Relaxed surfaces of MgZr2Cu (P4mm)

Miller indices refer to the conventional cell with roughly a = 3.2 Å, c = 8.1 Å. A slab's termination, or an adsorbate's site, needn't be the most stable one. Unless it was free, the lattice is the bulk crystal's, which may come from another functional.

A (001) slab with O added as an adsorbate (Cu4Mg4OZr8), relaxed in RPBE with the first 8 atoms held:
17
Lattice="6.3937 0 0 0 6.3937 0 0 0 21.4419" pbc="T T F"
Cu 1.598 1.598 6.329
Cu 4.795 1.598 6.329
Cu 1.598 4.795 6.329
Cu 4.795 4.795 6.329
Zr 0 0 8.02
Zr 3.197 0 8.02
Zr 0 3.197 8.02
Zr 3.197 3.197 8.02
Zr 1.599 1.599 10.223
Zr 4.796 1.598 10.215
Zr 1.598 4.796 10.215
Zr 4.795 4.795 10.371
Mg 0.089 0.089 12.582
Mg 3.109 0.088 12.581
Mg 0.088 3.109 12.581
Mg 3.11 3.11 12.58
O 1.601 1.601 12.799

A (001) slab with O added as an adsorbate (Cu4Mg4OZr8), relaxed in RPBE with the first 8 atoms held:
17
Lattice="6.3937 0 0 0 6.3937 0 0 0 21.4419" pbc="T T F"
Cu 1.598 1.598 6.329
Cu 4.795 1.598 6.329
Cu 1.598 4.795 6.329
Cu 4.795 4.795 6.329
Zr 0 0 8.02
Zr 3.197 0 8.02
Zr 0 3.197 8.02
Zr 3.197 3.197 8.02
Zr 1.632 1.598 10.178
Zr 4.761 1.598 10.178
Zr 1.569 4.795 10.36
Zr 4.824 4.795 10.36
O 0 4.795 11.825
Mg 3.197 0.046 12.575
Mg 0 0.189 12.591
Mg 0 3.008 12.591
Mg 3.197 3.151 12.575
